Relaxed surfaces of CaMgAl2Li2N4 (Pc)

Miller indices refer to the conventional cell with roughly a = 5.6 Å, b = 6.7 Å, c = 5.7 Å, beta = 90.2°. A slab's termination, or an adsorbate's site, needn't be the most stable one. Unless it was free, the lattice is the bulk crystal's, which may come from another functional.

A (102) slab (20 Al, 10 Ca, 20 Li, 10 Mg and 40 N atoms), relaxed in r2SCAN with the first 28 atoms held:
100
Lattice="6.6635 0 0 0 12.5829 0 0 0 26.848" pbc="T T F"
Al 4.065 2.985 11.557
Al 2.598 9.277 11.557
Li 1.051 2.957 11.712
Li 5.613 9.248 11.712
Li 4.312 0.761 12.594
Li 2.352 7.052 12.594
Al 0.738 0.759 12.717
Al 5.925 7.05 12.717
N 4.212 6.249 13.166
N 2.451 12.54 13.166
Ca 5.864 4.164 13.414
N 0.755 6.019 13.352
Ca 0.8 10.456 13.414
N 5.909 12.31 13.352
N 3.97 2.765 13.464
Mg 2.638 4.613 13.524
N 2.694 9.056 13.464
Mg 4.025 10.905 13.524
N 0.907 2.406 13.627
N 5.756 8.698 13.627
Al 2.598 1.69 14.098
Al 4.065 7.981 14.098
Li 5.613 1.662 14.254
Li 1.051 7.953 14.254
Li 4.312 5.757 15.136
Li 2.352 12.048 15.136
Al 0.738 5.755 15.259
Al 5.925 12.046 15.259
Li 4.225 3.377 7.431
Li 2.438 9.669 7.431
Al 0.71 3.259 7.961
Al 5.954 9.55 7.961
Ca 0.774 0.36 8.104
N 2.428 2.591 8.137
Ca 5.89 6.651 8.104
N 4.235 8.882 8.137
N 5.842 2.289 8.262
N 0.821 8.58 8.262
Mg 3.912 0.95 8.529
N 0.836 4.972 8.547
Mg 2.751 7.242 8.529
N 5.827 11.263 8.547
N 3.995 5.465 8.621
N 2.669 11.756 8.621
Al 2.616 4.351 9.043
Al 4.048 10.643 9.043
Li 5.485 4.272 9.24
Li 1.178 10.564 9.24
Li 2.3 2.07 10.086
Li 4.364 8.361 10.086
Al 5.916 2.021 10.193
Al 0.747 8.312 10.193
N 4.205 1.266 10.646
N 2.459 7.558 10.646
N 0.738 1.023 10.811
N 5.925 7.314 10.811
Ca 0.768 5.449 10.872
Mg 4.036 5.922 10.9
Ca 5.895 11.741 10.872
Mg 2.627 12.213 10.9
N 2.656 4.046 10.964
N 4.007 10.337 10.964
N 5.764 3.677 11.103
N 0.9 9.968 11.103
N 2.462 4.984 15.699
N 4.202 11.276 15.699
Ca 0.79 2.826 15.928
N 5.911 4.705 15.904
Ca 5.874 9.117 15.928
N 0.752 10.997 15.904
N 2.716 1.501 16.024
Mg 4.025 3.379 16.015
N 3.947 7.793 16.024
Mg 2.639 9.671 16.015
N 5.794 1.083 16.235
N 0.869 7.374 16.235
Al 4.09 0.421 16.628
Al 2.574 6.713 16.628
Li 0.969 0.316 16.857
Li 5.694 6.607 16.857
Li 2.275 4.522 17.655
Li 4.389 10.814 17.655
Al 6.034 4.305 17.796
Al 0.629 10.597 17.796
N 4.209 3.668 18.211
N 2.454 9.959 18.211
Mg 2.683 2.147 18.332
N 0.854 3.292 18.327
Mg 3.98 8.439 18.332
N 5.81 9.583 18.327
N 3.867 0.226 18.535
N 2.796 6.517 18.535
Ca 5.935 1.497 18.704
Ca 0.728 7.789 18.704
N 5.924 5.912 18.824
N 0.74 12.203 18.824
Al 4.185 5.424 18.893
Al 2.478 11.715 18.893
Li 0.872 4.927 19.557
Li 5.791 11.218 19.557

A (010) slab (8 Al, 4 Ca, 8 Li, 4 Mg and 16 N atoms), relaxed in r2SCAN:
40
Lattice="5.6055 0 0 -0.0038 5.7058 0 0 0 26.8706" pbc="T T F"
Ca 0.115 4.328 7.536
Li 2.968 5.19 7.501
N 1.354 0.607 7.654
N 4.011 2.712 7.72
Al 2.299 2.099 7.875
Mg 5.294 1.402 8.781
N 1.662 3.406 9.099
N 4.299 5.24 9.35
Li 1.814 5.423 9.337
Al 3.596 3.508 9.4
N 4.241 2.312 10.694
Al 3.615 0.501 10.831
Li 1.95 2.346 10.885
Mg 0.257 4.396 10.978
N 1.721 0.36 11.119
Li 3.674 3.354 12.31
N 4.177 5.314 12.435
Ca 0.024 1.515 12.567
N 1.611 3.455 12.667
Al 2.268 5.262 12.725
Al 2.27 2.409 14.145
N 1.613 0.602 14.204
Ca 0.022 4.368 14.304
N 4.179 2.461 14.436
Li 3.676 0.501 14.56
N 1.719 3.213 15.752
Mg 0.259 1.543 15.892
Al 3.613 3.354 16.039
Li 1.948 5.199 15.986
N 4.239 5.164 16.177
Al 3.598 0.655 17.471
N 4.301 2.387 17.521
Li 1.815 2.57 17.534
N 1.664 0.553 17.771
Mg 5.292 4.255 18.089
Al 2.297 4.952 18.996
N 1.352 3.46 19.216
N 4.009 5.565 19.151
Ca 0.117 1.475 19.335
Li 2.969 2.337 19.37

A (101) slab (12 Al, 6 Ca, 12 Li, 6 Mg and 24 N atoms), relaxed in r2SCAN with the first 26 atoms held:
60
Lattice="6.6635 0 0 0 8.0013 0 0 0 26.874" pbc="T T F"
Al 4.065 6.281 11.231
Ca 0.8 0.843 11.368
Li 1.051 6.204 11.369
Li 4.312 3.842 11.507
Mg 4.025 1.234 11.615
Al 0.738 3.801 11.624
N 2.451 2.898 11.795
N 5.909 2.621 11.898
N 0.907 5.074 13.01
N 3.97 5.465 12.97
Al 2.598 4.245 13.229
Li 5.613 4.168 13.368
Ca 5.864 6.808 13.367
Li 2.352 1.806 13.506
Al 5.925 1.765 13.622
Mg 2.638 7.199 13.613
N 4.212 0.862 13.794
N 0.755 0.585 13.897
N 5.756 3.038 15.009
N 2.694 3.43 14.968
Al 4.065 2.209 15.228
Li 1.051 2.133 15.367
Ca 0.8 4.773 15.365
Li 4.312 7.771 15.505
Mg 4.025 5.164 15.612
Al 0.738 7.731 15.621
Li 4.219 0.447 7.5
Mg 4.074 5.921 7.866
N 2.527 7.15 7.864
Al 0.772 7.653 7.883
N 5.853 6.792 7.962
N 0.858 1.108 9.031
N 4.009 1.588 9.233
Ca 5.916 2.869 9.203
Al 2.631 0.395 9.319
Li 2.226 5.817 9.435
Li 5.544 0.234 9.454
Al 6.002 5.793 9.615
Mg 2.698 3.23 9.693
N 4.206 4.955 9.731
N 0.764 4.616 9.925
N 5.783 7.044 11.035
N 2.677 7.494 11.045
N 2.451 6.861 15.796
N 5.907 6.551 15.926
N 3.925 1.418 16.953
N 0.851 0.946 17.149
Al 2.597 0.175 17.279
Li 5.563 0.053 17.395
Ca 5.862 2.743 17.414
Mg 2.628 3.234 17.367
Li 2.281 5.75 17.452
Al 6.023 5.583 17.59
N 0.837 4.423 17.74
N 4.221 4.768 17.745
N 2.549 7.113 18.915
Al 4.11 6.219 18.962
N 5.845 6.744 19.074
Li 1.027 5.582 19.347
Ca 0.743 0.317 19.422

A (100) slab (8 Al, 4 Ca, 8 Li, 4 Mg and 16 N atoms), relaxed in r2SCAN with the first 20 atoms held:
40
Lattice="5.7058 0 0 0 6.6635 0 0 0 25.781" pbc="T T F"
Li 0.544 1.051 10.817
Al 3.245 2.598 10.772
Al 0.392 4.065 10.772
Li 3.397 5.613 10.817
N 2.5 0.907 11.196
N 5.353 5.756 11.196
N 5.045 2.694 11.441
N 2.192 3.97 11.441
Ca 4.365 0.8 12.666
Ca 1.512 5.864 12.666
Mg 1.406 2.638 13.115
Mg 4.258 4.025 13.115
N 0.614 0.755 14.289
N 3.467 5.909 14.289
N 3.197 2.451 14.41
N 0.344 4.212 14.41
Al 2.433 0.738 14.92
Li 5.175 2.352 14.866
Li 2.322 4.312 14.866
Al 5.286 5.925 14.92
Mg 1.286 2.584 8.079
Mg 4.139 4.08 8.079
N 0.693 0.798 8.777
N 3.153 2.482 8.826
N 0.3 4.181 8.826
N 3.546 5.866 8.777
Al 2.507 0.655 9.234
Li 4.988 2.024 9.223
Li 2.135 4.639 9.223
Al 5.36 6.008 9.234
Li 0.606 1.141 16.397
Al 3.203 2.659 16.4
Al 0.35 4.005 16.4
Li 3.459 5.522 16.397
N 2.542 0.862 16.846
N 5.395 5.802 16.846
N 5.011 2.576 16.887
N 2.158 4.087 16.887
Ca 4.404 0.87 18.103
Ca 1.551 5.793 18.103
